Relaxed structures: Ia-3 Lu2O3(110) on Pm-3m CsCl(110)

2 cells of Lu2O3(110) on 6 of CsCl(110), with [001] along [1-12]; the film is strained by −2.1% and −2.1% in the plane and +2.0% along its normal. The learned potential PET-MAD placed the film on the substrate, for up to three pairs of terminations. DFT then relaxed up to 6 Å on each side of the interface, with the rest of the substrate held and the rest of the film rigid, and the same atoms of each slab alone.

The interface (42 Cl, 42 Cs, 80 Lu and 120 O atoms), relaxed in r2SCAN+rVV10:
284
Lattice="8.185 5.7877 0 -8.185 11.5753 0 0 0 50.4" pbc="T T F"
Cl 2.047 2.89 6.585
Cs -4.089 5.787 6.565
Cs 0.004 5.787 6.565
Cs 4.096 5.787 6.565
Cl -2.046 8.677 6.585
Cl 2.047 8.677 6.585
Cl 6.139 8.677 6.585
Cs -8.181 11.575 6.565
Cs -4.089 11.575 6.565
Cs 0.004 11.575 6.565
Cl -2.046 14.465 6.585
Cl 2.047 14.465 6.585
Cl -2.049 5.788 9.431
Cl 2.044 5.788 9.431
Cl 6.136 5.788 9.431
Cl -6.141 11.576 9.431
Cl -2.049 11.576 9.431
Cl 2.044 11.576 9.431
Cs 0.008 2.9 9.453
Cs 4.1 2.9 9.453
Cs -4.085 8.688 9.453
Cs 0.008 8.688 9.453
Cs 4.1 8.688 9.453
Cs 0.008 14.475 9.453
Cs 0 0 12.364
Cl -2.046 2.894 12.364
Cl 2.046 2.894 12.364
Cs -4.092 5.788 12.364
Cs 0 5.788 12.364
Cs 4.092 5.788 12.364
Cl -6.139 8.681 12.364
Cl -2.046 8.681 12.364
Cl 2.046 8.681 12.364
Cs -4.093 11.575 12.364
Cs 0 11.575 12.364
Cl -2.046 14.469 12.364
Cs 0 2.894 15.257
Cs 4.092 2.894 15.257
Cl -2.046 5.788 15.257
Cl 2.046 5.788 15.257
Cl 6.139 5.788 15.257
Cs -4.092 8.681 15.257
Cs 0 8.681 15.257
Cs 4.092 8.681 15.257
Cl -6.139 11.575 15.257
Cl -2.046 11.575 15.257
Cl 2.046 11.575 15.257
Cs 0 14.469 15.257
Cs 0 0 18.151
Cl -2.046 2.894 18.151
Cl 2.046 2.894 18.151
Cs -4.092 5.788 18.151
Cs 0 5.788 18.151
Cs 4.092 5.788 18.151
Cl -6.139 8.681 18.151
Cl -2.046 8.681 18.151
Cl 2.046 8.681 18.151
Cs -4.093 11.575 18.151
Cs 0 11.575 18.151
Cl -2.046 14.469 18.151
Cs -4.081 8.738 20.894
Cl -2.021 5.842 21.041
Cl -2.055 11.514 21.02
Cl -6.172 11.565 21.03
Cl 2.095 11.637 21.031
Cs 0.021 2.988 21.058
Cl 2.078 5.75 21.058
Cs 0.087 8.685 21.117
Cs -0.078 14.378 21.055
Cl 6.171 5.779 21.166
Cs 4.083 8.647 21.15
Cs -4.075 14.443 21.218
Cs 0.077 0.102 23.81
Cs -3.947 6.246 23.781
Cl 2.154 8.581 23.966
Cs -4.284 11.114 23.961
Cs 0.273 11.53 24.044
Cl 1.708 14.563 23.988
Cl 2.182 2.945 24.08
Cs -0.022 5.8 24.057
Cl -1.827 8.892 24.061
Cl -2.158 3.183 24.168
Cl -2.253 13.648 24.265
Cs 4.268 5.859 24.376
O -3.243 5.943 26.61
O -0.516 16.137 26.578
O 0.658 4.349 26.739
O -0.609 7.32 26.677
Lu 4.922 9.576 26.651
Lu -3.201 12.769 26.676
O 0.821 12.804 26.673
Lu 2.687 3.488 26.832
Lu -1.325 9.268 26.846
O 5.199 7.495 26.924
O -2.943 10.641 26.869
O 3.1 5.563 26.965
O -5.233 12.854 26.966
O -3.367 14.871 26.984
Lu 1.195 14.932 27.028
Lu 6.97 6.437 27.063
O -4.975 8.4 27.067
O 2.96 9.955 27.085
Lu 2.845 12.147 27.051
Lu 1.157 6.383 27.24
Lu -1.928 6.397 28.241
O -0.055 10.179 28.241
O 0.003 1.594 28.359
O -2.126 4.145 28.396
O -2.081 12.902 28.435
Lu -1.867 15.124 28.381
Lu -4.083 9.604 28.513
O -6.034 10.485 28.524
Lu 4.1 6.549 28.568
O -2.189 8.505 28.616
Lu 0.013 12.332 28.61
Lu 0.026 3.738 28.666
O 2.232 7.585 28.656
O 6.115 5.633 28.757
O 2.136 3.227 28.905
Lu 1.965 9.654 28.936
Lu -6.175 12.566 28.887
O 0.167 14.476 28.882
O 0.077 5.875 29.012
O 2.12 11.882 28.987
Lu -1.149 9.647 30.208
O 3.131 5.6 30.331
O -2.808 6.155 30.294
Lu 7.084 6.819 30.299
O -5.036 8.53 30.302
O -2.788 14.841 30.333
O 5.017 7.608 30.373
O -3.162 10.512 30.37
Lu -2.754 3.922 30.481
Lu 1.335 6.779 30.524
Lu -2.726 12.596 30.495
Lu 1.337 15.444 30.454
O 3.33 9.995 30.61
O -0.673 11.724 30.627
O -7.361 11.754 30.644
O -4.839 12.884 30.583
O -0.685 3.099 30.657
Lu 3.253 3.526 30.733
O 0.785 8.865 30.664
Lu 3.26 12.234 30.763
O 0.045 5.938 31.999
O 0.045 14.62 31.999
O 6.446 5.882 32.089
Lu 4.281 6.455 32.064
O -1.739 8.776 32.089
Lu -3.903 9.348 32.064
O 1.789 2.968 32.252
Lu -2.006 6.603 32.322
Lu 2.086 9.496 32.324
O 1.789 11.65 32.252
Lu -6.099 12.39 32.324
Lu -2.006 15.284 32.322
O 2.386 7.341 32.397
O -5.799 10.235 32.397
Lu -0.107 3.858 32.581
O -2.273 4.431 32.557
O 4.129 4.376 32.647
O -4.056 7.269 32.647
Lu -0.107 12.54 32.581
O -2.273 13.113 32.557
Lu 0.938 6.779 33.909
Lu 0.938 15.46 33.909
O 4.834 7.23 34.023
O -3.351 10.124 34.023
O 3.353 10.121 34.009
O -4.832 13.015 34.009
O 0.833 9.01 34.064
O -7.352 11.904 34.064
Lu 2.857 3.533 34.17
Lu 6.903 6.394 34.171
Lu -1.282 9.288 34.171
Lu 2.857 12.214 34.17
O -0.839 2.691 34.277
O 1.047 4.701 34.331
O -1.186 7.052 34.317
O -0.839 11.372 34.277
O 1.047 13.382 34.331
O -1.186 15.733 34.317
Lu 5.282 9.326 34.429
Lu -2.903 12.22 34.429
O 4.075 4.445 35.694
O -4.11 7.339 35.694
O 1.998 7.071 35.779
Lu 2.181 9.306 35.755
O -6.187 9.965 35.779
Lu -6.004 12.2 35.755
O -1.885 4.711 35.945
O -1.885 13.392 35.945
Lu 0.042 3.708 36.016
Lu 4.133 6.603 36.017
Lu -4.053 9.497 36.017
Lu 0.042 12.389 36.016
O 1.969 2.705 36.089
O 1.969 11.387 36.089
O 6.266 6.136 36.253
Lu -2.099 6.792 36.277
O 4.191 8.761 36.341
O -1.919 9.03 36.253
O -3.994 11.655 36.341
Lu -2.099 15.473 36.277
Lu 2.986 3.879 37.603
Lu 2.986 12.561 37.603
O -0.967 2.719 37.703
O 1.265 9.048 37.715
O -0.967 11.401 37.703
O -6.92 11.941 37.715
O 0.921 4.729 37.757
O 0.921 13.41 37.757
Lu 1.363 6.812 37.861
Lu -6.822 9.706 37.861
Lu 5.412 9.674 37.863
Lu -2.773 12.568 37.863
O -3.272 5.98 38.025
O 3.435 5.973 38.011
O -0.752 7.091 37.97
O -4.75 8.867 38.011
O -3.272 14.661 38.025
O -0.752 15.772 37.97
Lu 7.327 6.427 38.124
Lu -0.858 9.321 38.124
O 4.138 8.821 39.376
O -4.048 11.715 39.376
O 2.368 3.002 39.491
Lu 0.203 3.558 39.479
O 2.368 11.683 39.491
Lu 0.203 12.239 39.479
O 5.879 5.852 39.657
Lu -1.983 6.606 39.725
O -2.306 8.745 39.657
Lu 2.076 9.492 39.711
Lu -6.108 12.386 39.711
Lu -1.983 15.288 39.725
O -1.697 4.451 39.785
O -1.697 13.133 39.785
Lu 3.974 6.758 39.957
O 1.795 7.314 39.989
Lu -4.211 9.652 39.957
O -6.391 10.208 39.989
O 0.019 1.47 40.073
O 0.019 10.151 40.073
Lu 5.065 9.701 41.329
Lu -3.12 12.595 41.329
O 0.759 4.361 41.44
O -3.247 6.112 41.432
O 0.759 13.042 41.44
O -3.247 14.793 41.432
O -0.728 7.212 41.471
O -0.728 15.894 41.471
Lu 2.837 3.532 41.615
Lu 2.837 12.214 41.615
O 3.248 5.647 41.741
Lu 6.962 6.399 41.691
O 5.153 7.59 41.724
O -4.937 8.54 41.741
Lu -1.223 9.293 41.691
O 2.897 9.954 41.693
O -3.032 10.484 41.724
O -5.288 12.848 41.693
Lu 1.208 6.496 42.056
Lu 1.208 15.178 42.056
O 0.032 1.534 43.12
Lu -1.846 6.368 43.147
O 0.032 10.216 43.12
Lu -1.846 15.05 43.147
O -2.078 4.168 43.153
O -2.078 12.85 43.153
Lu 0.05 3.742 43.348
Lu 4.187 6.656 43.292
Lu -3.998 9.55 43.292
Lu 0.05 12.424 43.348
O 5.84 5.467 43.545
O -2.345 8.361 43.545
Lu 1.972 9.774 43.541
Lu -6.213 12.668 43.541
O 2.368 7.697 43.551
O -5.816 10.591 43.551
O 2.218 3.204 43.657
O 0.081 5.815 43.742
O 2.218 11.886 43.657
O 0.081 14.496 43.742

The strained slab of Ia-3 Lu2O3(110) alone (80 Lu and 120 O atoms), relaxed in r2SCAN+rVV10:
200
Lattice="8.185 5.7877 0 -8.185 11.5753 0 0 0 30.24" pbc="T T F"
O -0.567 7.364 6.631
O -0.567 16.046 6.631
O 0.765 4.224 6.658
O -3.262 6.004 6.691
Lu 4.915 9.685 6.683
Lu -3.27 12.579 6.683
O 0.765 12.905 6.658
O -3.262 14.685 6.691
O 5.268 7.612 6.823
O -2.917 10.506 6.823
Lu 2.8 3.496 6.896
Lu 6.954 6.393 6.923
Lu -1.231 9.287 6.923
Lu 2.8 12.178 6.895
O 3.171 5.522 7.034
O -5.014 8.416 7.034
O 2.93 9.95 6.987
O -5.255 12.844 6.987
Lu 1.177 6.299 7.106
Lu 1.177 14.981 7.106
Lu -1.894 6.418 8.241
Lu -1.894 15.1 8.241
O -0.019 1.54 8.279
O -0.019 10.222 8.279
O -2.114 4.17 8.39
O -2.114 12.851 8.39
Lu 4.117 6.64 8.506
Lu -4.068 9.534 8.506
Lu 0.033 3.686 8.59
O 6.065 5.622 8.644
O 2.196 7.592 8.555
O -2.12 8.516 8.644
O -5.989 10.486 8.555
Lu 0.033 12.368 8.59
O 2.154 3.216 8.895
O 0.125 5.821 8.911
Lu 1.987 9.664 8.89
O 2.154 11.897 8.895
Lu -6.198 12.557 8.89
O 0.126 14.503 8.911
Lu 7.067 6.788 10.219
Lu -1.118 9.682 10.219
O 3.156 5.626 10.277
O -2.787 6.162 10.272
O 5.034 7.621 10.343
O -5.029 8.52 10.277
O -3.151 10.515 10.343
O -2.786 14.844 10.272
Lu -2.728 3.925 10.464
Lu 1.345 6.77 10.452
Lu -2.728 12.607 10.464
Lu 1.345 15.452 10.453
O -0.663 3.074 10.605
O 0.813 8.863 10.624
O 3.349 9.998 10.562
O -7.372 11.757 10.624
O -0.663 11.755 10.605
O -4.836 12.891 10.562
Lu 3.271 3.547 10.71
Lu 3.271 12.228 10.71
O 0.057 5.942 11.964
Lu 4.294 6.459 12.03
Lu -3.891 9.352 12.03
O 0.057 14.624 11.964
O 6.458 5.886 12.054
O -1.727 8.78 12.054
O 1.801 2.972 12.218
O 1.801 11.654 12.218
Lu -1.993 6.607 12.288
Lu 2.098 9.501 12.289
Lu -6.087 12.394 12.289
Lu -1.993 15.288 12.288
O 2.398 7.345 12.362
O -5.787 10.239 12.362
Lu -0.095 3.862 12.547
O -2.261 4.435 12.522
Lu -0.095 12.544 12.547
O -2.261 13.117 12.522
O 4.141 4.38 12.613
O -4.044 7.273 12.613
Lu 0.95 6.783 13.874
Lu 0.95 15.464 13.874
O 4.846 7.234 13.989
O 0.845 9.014 14.03
O -3.339 10.128 13.989
O 3.365 10.125 13.974
O -7.34 11.908 14.03
O -4.819 13.019 13.974
Lu 2.869 3.537 14.136
Lu 6.915 6.398 14.136
Lu -1.27 9.292 14.136
Lu 2.869 12.218 14.136
O -0.827 2.695 14.242
O -0.827 11.376 14.242
O 1.059 4.705 14.297
O -1.174 7.056 14.283
O 1.059 13.386 14.297
O -1.174 15.737 14.283
Lu 5.294 9.33 14.395
Lu -2.891 12.224 14.395
O 4.087 4.449 15.659
O 2.01 7.075 15.745
O -4.098 7.343 15.659
Lu 2.193 9.31 15.72
O -6.175 9.969 15.745
Lu -5.992 12.204 15.72
O -1.873 4.715 15.91
O -1.873 13.396 15.91
Lu 0.055 3.712 15.982
Lu 4.145 6.607 15.982
Lu -4.04 9.501 15.982
Lu 0.055 12.393 15.982
O 1.981 2.709 16.055
O 1.981 11.391 16.055
O 6.279 6.14 16.219
Lu -2.086 6.796 16.242
O -1.906 9.034 16.219
Lu -2.087 15.477 16.242
O 4.203 8.765 16.306
O -3.982 11.659 16.306
Lu 2.998 3.883 17.568
Lu 2.998 12.565 17.568
O -0.955 2.723 17.668
O 0.933 4.733 17.722
O 1.277 9.052 17.68
O -0.955 11.405 17.668
O -6.908 11.945 17.68
O 0.933 13.414 17.722
Lu 1.375 6.816 17.827
Lu -6.81 9.71 17.827
Lu 5.424 9.678 17.829
Lu -2.761 12.572 17.829
O -0.74 7.095 17.935
O -0.74 15.776 17.935
O -3.26 5.984 17.991
O 3.448 5.977 17.976
O -4.737 8.871 17.976
O -3.26 14.665 17.991
Lu 7.339 6.431 18.089
Lu -0.846 9.325 18.089
O 4.15 8.825 19.341
O -4.035 11.719 19.341
Lu 0.215 3.562 19.445
Lu 0.215 12.243 19.445
O 2.38 3.006 19.456
O 2.38 11.687 19.456
O 5.891 5.856 19.622
O -2.294 8.749 19.622
Lu -1.97 6.61 19.691
Lu 2.089 9.496 19.676
Lu -6.096 12.39 19.676
Lu -1.97 15.292 19.691
O -1.684 4.455 19.751
O -1.685 13.137 19.751
Lu 3.986 6.762 19.923
Lu -4.199 9.656 19.923
O 0.031 1.474 20.038
O 1.807 7.318 19.955
O -6.378 10.212 19.955
O 0.031 10.155 20.038
Lu 5.078 9.705 21.295
Lu -3.107 12.599 21.295
O 0.771 4.365 21.406
O -3.235 6.116 21.397
O -0.716 7.216 21.436
O 0.771 13.046 21.406
O -3.235 14.797 21.397
O -0.716 15.898 21.436
Lu 2.85 3.536 21.58
Lu 2.85 12.218 21.58
O 3.26 5.651 21.706
Lu 6.974 6.403 21.657
O 5.166 7.594 21.69
O -4.925 8.544 21.706
Lu -1.211 9.297 21.657
O 2.91 9.958 21.658
O -3.019 10.488 21.69
O -5.275 12.851 21.658
Lu 1.221 6.5 22.022
Lu 1.221 15.182 22.022
O 0.044 1.538 23.086
O -2.066 4.172 23.118
Lu -1.834 6.372 23.113
O 0.044 10.22 23.086
O -2.066 12.854 23.118
Lu -1.834 15.054 23.113
Lu 0.062 3.746 23.313
Lu 4.199 6.66 23.258
Lu -3.985 9.554 23.258
Lu 0.062 12.427 23.313
O 5.852 5.471 23.511
O 2.381 7.702 23.517
O -2.333 8.365 23.511
Lu 1.984 9.778 23.506
O -5.804 10.595 23.517
Lu -6.201 12.672 23.506
O 2.23 3.208 23.623
O 2.23 11.889 23.623
O 0.093 5.819 23.707
O 0.093 14.5 23.707

The interface (42 Cl, 42 Cs, 80 Lu and 120 O atoms), relaxed in r2SCAN+rVV10:
284
Lattice="8.185 5.7877 0 -8.185 11.5753 0 0 0 50.4" pbc="T T F"
Cl 2.047 2.89 6.62
Cs -4.089 5.787 6.599
Cs 0.004 5.787 6.599
Cs 4.096 5.787 6.599
Cl -2.046 8.677 6.62
Cl 2.047 8.677 6.62
Cl 6.139 8.677 6.62
Cs -8.181 11.575 6.599
Cs -4.089 11.575 6.599
Cs 0.004 11.575 6.599
Cl -2.046 14.465 6.62
Cl 2.047 14.465 6.62
Cs 0.008 2.9 9.487
Cs 4.1 2.9 9.487
Cl -2.049 5.788 9.466
Cl 2.044 5.788 9.466
Cl 6.136 5.788 9.466
Cs -4.085 8.688 9.487
Cs 0.008 8.688 9.487
Cs 4.1 8.688 9.487
Cl -6.141 11.576 9.466
Cl -2.049 11.576 9.466
Cl 2.044 11.576 9.466
Cs 0.008 14.475 9.487
Cs 0 0 12.398
Cl -2.046 2.894 12.398
Cl 2.046 2.894 12.398
Cs -4.092 5.788 12.398
Cs 0 5.788 12.398
Cs 4.092 5.788 12.398
Cl -6.139 8.681 12.398
Cl -2.046 8.681 12.398
Cl 2.046 8.681 12.398
Cs -4.093 11.575 12.398
Cs 0 11.575 12.398
Cl -2.046 14.469 12.398
Cs 0 2.894 15.292
Cs 4.092 2.894 15.292
Cl -2.046 5.788 15.292
Cl 2.046 5.788 15.292
Cl 6.139 5.788 15.292
Cs -4.092 8.681 15.292
Cs 0 8.681 15.292
Cs 4.092 8.681 15.292
Cl -6.139 11.575 15.292
Cl -2.046 11.575 15.292
Cl 2.046 11.575 15.292
Cs 0 14.469 15.292
Cs 0 0 18.186
Cl -2.046 2.894 18.186
Cl 2.046 2.894 18.186
Cs -4.092 5.788 18.186
Cs 0 5.788 18.186
Cs 4.092 5.788 18.186
Cl -6.139 8.681 18.186
Cl -2.046 8.681 18.186
Cl 2.046 8.681 18.186
Cs -4.093 11.575 18.186
Cs 0 11.575 18.186
Cl -2.046 14.469 18.186
Cl 2.116 5.758 20.936
Cl 6.29 5.843 21.018
Cs 4.065 8.746 20.969
Cs 0.054 14.552 21.028
Cs 0.06 3.034 21.137
Cl -2.072 5.72 21.066
Cs -0.084 8.544 21.097
Cl 1.961 11.561 21.079
Cl -6.127 11.647 21.195
Cl -2.084 11.568 21.201
Cs -4.06 14.441 21.154
Cs -4.109 8.608 21.392
Cs 4.297 6.033 23.622
Cl 1.722 8.008 23.865
Cs -0.066 11.965 23.901
Cs 0.032 0.204 24.006
Cl 2.49 3.338 24.191
Cl -6.309 9.016 24.193
Cs 3.321 10.798 24.248
Cl 5.92 8.838 24.276
Cl -2.708 7.712 24.445
Cs -0.082 5.463 24.547
Cs -4.173 11.732 24.479
Cl -2.011 14.624 24.613
O 4.103 6.562 26.596
O 2.018 9.412 26.615
O -6.184 12.069 26.578
Lu 3.744 4.432 26.727
Lu -4.166 7.522 26.722
O -0.604 11.747 26.657
O -4.103 9.656 26.755
O -0.351 3.115 26.873
Lu 2.007 7.294 26.876
O 4.31 11.169 26.91
Lu -2.146 4.144 27.006
Lu -6.272 9.972 26.993
O -4.025 13.966 27.007
Lu -2.077 13.161 27.055
O 1.87 5.092 27.205
O -0.08 7.654 27.179
Lu 0.043 9.829 27.242
O -0.164 16.335 27.203
Lu 0.119 1.143 27.311
O 2.031 13.571 27.257
Lu 3.122 9.978 28.347
Lu -5.059 12.744 28.386
O -1.165 5.224 28.515
Lu 0.668 4.093 28.638
O 4.779 4.706 28.57
O -3.325 7.676 28.614
O 5.131 9.038 28.601
O -2.978 12.011 28.618
O -1.043 13.967 28.618
Lu 4.71 6.921 28.667
Lu -3.418 9.908 28.743
Lu 0.737 12.765 28.704
O 2.688 7.817 28.826
O 1.212 1.988 28.903
O 6.825 6.678 28.899
O -1.321 9.541 28.894
O -5.521 10.652 28.904
O 1.161 10.692 28.867
Lu -1.194 7.34 28.962
Lu -1.242 16.073 29.003
O 1.936 4.923 30.229
O 1.95 13.592 30.247
Lu -2.295 4.429 30.32
O 3.735 10.797 30.319
O -4.446 13.664 30.331
Lu -2.278 13.128 30.352
O 0.225 7.91 30.506
O 0.215 16.604 30.514
Lu -0.089 1.391 30.602
O -0.394 3.53 30.626
Lu 3.977 4.26 30.567
Lu -4.168 7.175 30.577
Lu -0.082 10.055 30.591
O -0.385 12.199 30.646
O 4.265 6.437 30.789
Lu 2.115 7.007 30.807
O -3.922 9.332 30.829
Lu -6.077 9.895 30.841
O -2.118 6.49 30.887
O -2.146 15.2 30.903
Lu 1.054 4.095 32.151
Lu 1.054 12.776 32.151
O 1.167 1.865 32.305
O 6.828 6.543 32.251
O -1.357 9.437 32.251
O 5.353 9.431 32.264
O 1.167 10.546 32.305
O -2.832 12.325 32.264
Lu -0.859 7.345 32.412
Lu 3.279 10.269 32.41
Lu -4.906 13.162 32.41
Lu -0.859 16.026 32.412
O 2.836 8.182 32.519
O -5.349 11.075 32.519
O 3.178 3.821 32.559
O 0.949 6.176 32.574
O 3.178 12.502 32.559
O 0.949 14.858 32.574
Lu 4.903 7.338 32.672
Lu -3.282 10.232 32.672
O -2.077 6.424 33.934
O -2.077 15.105 33.934
Lu -0.178 1.565 33.999
O 0.004 3.796 34.024
Lu -0.178 10.246 33.999
O 0.004 12.477 34.024
O 3.889 6.164 34.188
O -4.296 9.058 34.188
Lu -2.134 4.269 34.257
Lu 1.958 7.162 34.259
O 0.026 8.163 34.332
Lu -6.227 10.056 34.259
Lu -2.134 12.951 34.257
O 0.026 16.845 34.332
Lu 4.096 4.08 34.516
Lu -4.089 6.974 34.516
O 3.914 10.529 34.492
O -4.271 13.422 34.492
O 5.996 7.901 34.582
O -2.189 10.795 34.582
Lu -0.987 6.985 35.844
Lu -0.987 15.667 35.844
O 2.969 8.149 35.944
O -5.216 11.042 35.944
O 0.737 1.827 35.958
O 1.081 6.143 35.999
O 0.737 10.508 35.958
O 1.081 14.825 35.999
Lu 0.638 4.056 36.106
Lu 4.777 6.983 36.106
Lu -3.408 9.877 36.106
Lu 0.638 12.738 36.106
O 2.751 3.779 36.212
O 2.751 12.461 36.212
O -1.438 4.892 36.252
O 5.275 4.887 36.267
O -2.91 7.781 36.267
O -1.438 13.573 36.252
Lu 2.863 10.232 36.364
Lu -5.322 13.126 36.364
O 6.043 7.827 37.629
O -2.142 10.721 37.629
Lu 1.81 7.315 37.69
O -0.358 7.888 37.714
Lu -6.374 10.209 37.69
O -0.358 16.569 37.714
O 4.307 10.801 37.88
O -3.878 13.694 37.88
Lu -0.088 1.375 37.952
Lu 4.004 4.271 37.951
O 3.701 6.422 38.025
Lu -4.181 7.165 37.951
O -4.484 9.316 38.025
Lu -0.088 10.056 37.952
O 0.183 3.542 38.189
Lu -1.987 4.118 38.212
O 0.183 12.224 38.189
Lu -1.987 12.8 38.212
O 1.966 9.392 38.276
O -6.219 12.286 38.276
O 2.717 3.624 39.634
O 1.256 6.521 39.645
Lu 5.17 6.999 39.561
Lu -3.015 9.893 39.561
O 2.717 12.306 39.634
O 1.256 15.202 39.645
O 5.258 4.761 39.697
O -2.927 7.655 39.697
Lu -0.813 7.378 39.796
Lu 3.239 10.214 39.822
Lu -4.946 13.108 39.822
Lu -0.813 16.059 39.796
O -1.253 5.282 39.92
O -1.253 13.964 39.92
O 7.309 6.731 40.002
O 5.06 9.079 39.99
O -0.876 9.624 40.002
O -3.125 11.973 39.99
Lu 0.786 4.438 40.051
Lu 0.786 13.12 40.051
Lu 3.907 4.428 41.394
O 4.073 6.677 41.393
Lu -4.278 7.322 41.394
O 2.01 9.279 41.368
O -4.112 9.57 41.393
O -6.175 12.173 41.368
O -0.215 3.284 41.653
Lu 1.933 7.135 41.7
Lu -6.252 10.029 41.7
O 4.086 11.037 41.73
O -0.215 11.966 41.653
O -4.099 13.931 41.73
Lu -2.166 4.306 41.81
Lu -2.166 12.988 41.81
O -0.237 7.593 41.895
O -0.236 16.274 41.895
O 1.897 4.983 41.997
O 1.897 13.665 41.997
Lu -0.013 1.186 42.077
Lu -0.013 9.867 42.077
Lu 3.06 9.744 43.21
Lu -5.125 12.638 43.21
O 4.8 4.688 43.328
O -3.385 7.582 43.328
O 5.061 8.973 43.283
O -3.124 11.867 43.283
Lu 0.694 4.066 43.392
Lu 4.691 6.929 43.425
Lu -3.494 9.822 43.425
Lu 0.694 12.748 43.392
O -1.013 5.243 43.545
O -1.013 13.925 43.545
O 6.817 6.545 43.644
Lu -1.384 7.325 43.63
O 2.631 7.663 43.65
O -1.368 9.439 43.644
O -5.554 10.557 43.65
Lu -1.384 16.007 43.63
O 1.325 2.135 43.708
O 1.325 10.817 43.708
